Relaxed crystal structures

ScC (I-42d), relaxed in r2SCAN:
{"group": "I-42d", "cell": {"a": 7.494, "c": 7.254}, "sites": [["Sc", "16e", 0.0527, 0.2914, 0.9175], ["C", "8c", 0, 0, 0.0933], ["C", "8d", 0.3232, 0.25, 0.125]]}

ScC (P-62m), relaxed in r2SCAN:
{"group": "P-62m", "cell": {"a": 6.043, "c": 4.71}, "sites": [["Sc", "3f", 0.3014, 0, 0], ["Sc", "3g", 0.6365, 0, 0.5], ["C", "2e", 0, 0, 0.3367], ["C", "4h", "1/3", "2/3", 0.1719]]}

YC (C2/m), relaxed in r2SCAN:
{"group": "C2/m", "cell": {"a": 7.412, "b": 3.556, "c": 6.852, "beta": 119.05}, "sites": [["Y", "4i", 0.2474, 0, 0.2295], ["C", "4i", 0.4484, 0, 0.0575]]}

YC (I41/amd), relaxed in r2SCAN:
{"group": "I4_1/amd", "origin": 1, "cell": {"a": 5.015, "c": 12.631}, "sites": [["Y", "8e", 0, 0, 0.2344], ["C", "8e", 0, 0, 0.0525]]}

BaC (I41/amd), relaxed in r2SCAN:
{"group": "I4_1/amd", "origin": 1, "cell": {"a": 6, "c": 14.846}, "sites": [["Ba", "8e", 0, 0, 0.2334], ["C", "8e", 0, 0, 0.0428]]}

CaC (Cmcm), relaxed in r2SCAN:
{"group": "Cmcm", "cell": {"a": 3.745, "b": 12.925, "c": 11.153}, "sites": [["Ca", "4c", 0, 0.6157, 0.25], ["Ca", "8f", 0, 0.85, 0.0652], ["C", "4c", 0, 0.2449, 0.25], ["C", "8f", 0, 0.2323, 0.1323]]}

CaC (C2/c), relaxed in r2SCAN:
{"group": "C2/c", "cell": {"a": 3.811, "b": 13.067, "c": 11.004, "beta": 97.68}, "sites": [["Ca", "4e", 0, 0.6085, 0.25], ["Ca", "8f", 0.0327, 0.8469, 0.0705], ["C", "4e", 0, 0.2402, 0.25], ["C", "8f", 0.0576, 0.2321, 0.1346]]}

YC (Cm), relaxed in r2SCAN:
{"group": "Cm", "cell": {"a": 6.682, "b": 3.619, "c": 9.34, "beta": 95.47}, "sites": [["Y", "2a", 0.142, 0, 0.1636], ["Y", "2a", 0.8506, 0, 0.8144], ["Y", "2a", 0.495, 0, 0.4505], ["C", "2a", 0.8046, 0, 0.33], ["C", "2a", 0.4208, 0, 0.0209], ["C", "2a", 0.568, 0, 0.939]]}

ScC (R-3c), relaxed in r2SCAN:
{"group": "R-3c", "cell": {"a": 5.915, "c": 15.306}, "sites": [["Sc", "18e", 0.3706, 0, 0.25], ["C", "6b", 0, 0, 0], ["C", "12c", 0, 0, 0.2019]]}

ScC (C2/c), relaxed in r2SCAN:
{"group": "C2/c", "cell": {"a": 14.145, "b": 6.012, "c": 6.062, "beta": 99.05}, "sites": [["Sc", "8f", 0.2868, 0.5743, 0.8325], ["Sc", "8f", 0.4011, 0.8858, 0.5226], ["Sc", "4e", 0, 0.0332, 0.25], ["C", "4c", 0.25, 0.25, 0], ["C", "8f", 0.3715, 0.2338, 0.624], ["C", "8f", 0.4339, 0.2602, 0.4462]]}

ScC (C2/c), relaxed in PBEsol:
{"group": "C2/c", "cell": {"a": 14.014, "b": 5.977, "c": 6.003, "beta": 99.08}, "sites": [["Sc", "8f", 0.2866, 0.5729, 0.832], ["Sc", "8f", 0.4014, 0.8847, 0.5227], ["Sc", "4e", 0, 0.0313, 0.25], ["C", "4c", 0.25, 0.25, 0], ["C", "8f", 0.3711, 0.233, 0.6252], ["C", "8f", 0.4335, 0.2601, 0.447]]}

ScC (Pmmn), relaxed in PBEsol:
{"group": "Pmmn", "origin": 2, "cell": {"a": 3.438, "b": 4.647, "c": 6.102}, "sites": [["Sc", "2a", 0.25, 0.25, 0.6062], ["Sc", "2b", 0.25, 0.75, 0.9589], ["C", "4e", 0.25, 0.0867, 0.2548]]}

ScC (Immm), relaxed in PBEsol:
{"group": "Immm", "cell": {"a": 3.422, "b": 4.629, "c": 15.765}, "sites": [["Sc", "2a", 0, 0, 0], ["Sc", "4i", 0, 0, 0.4038], ["Sc", "4j", 0.5, 0, 0.24], ["C", "2d", 0.5, 0, 0.5], ["C", "8l", 0, 0.153, 0.1538]]}

ScC (P-6m2), relaxed in PBEsol:
{"group": "P-6m2", "cell": {"a": 7.003, "c": 4.624}, "sites": [["Sc", "1c", "1/3", "2/3", 0], ["Sc", "1f", "2/3", "1/3", 0.5], ["Sc", "3j", 0.8484, 0.1516, 0], ["Sc", "3k", 0.1814, 0.8186, 0.5], ["C", "2g", 0, 0, 0.339], ["C", "6n", 0.5038, 0.4962, 0.1713]]}

ScC (R-3c), relaxed in PBEsol:
{"group": "R-3c", "cell": {"a": 5.868, "c": 15.152}, "sites": [["Sc", "18e", 0.3706, 0, 0.25], ["C", "6b", 0, 0, 0], ["C", "12c", 0, 0, 0.2014]]}

ScC (Pmmn), relaxed in r2SCAN:
{"group": "Pmmn", "origin": 2, "cell": {"a": 3.486, "b": 4.695, "c": 6.108}, "sites": [["Sc", "2a", 0.25, 0.25, 0.6041], ["Sc", "2b", 0.25, 0.75, 0.9558], ["C", "4e", 0.25, 0.0851, 0.2532]]}
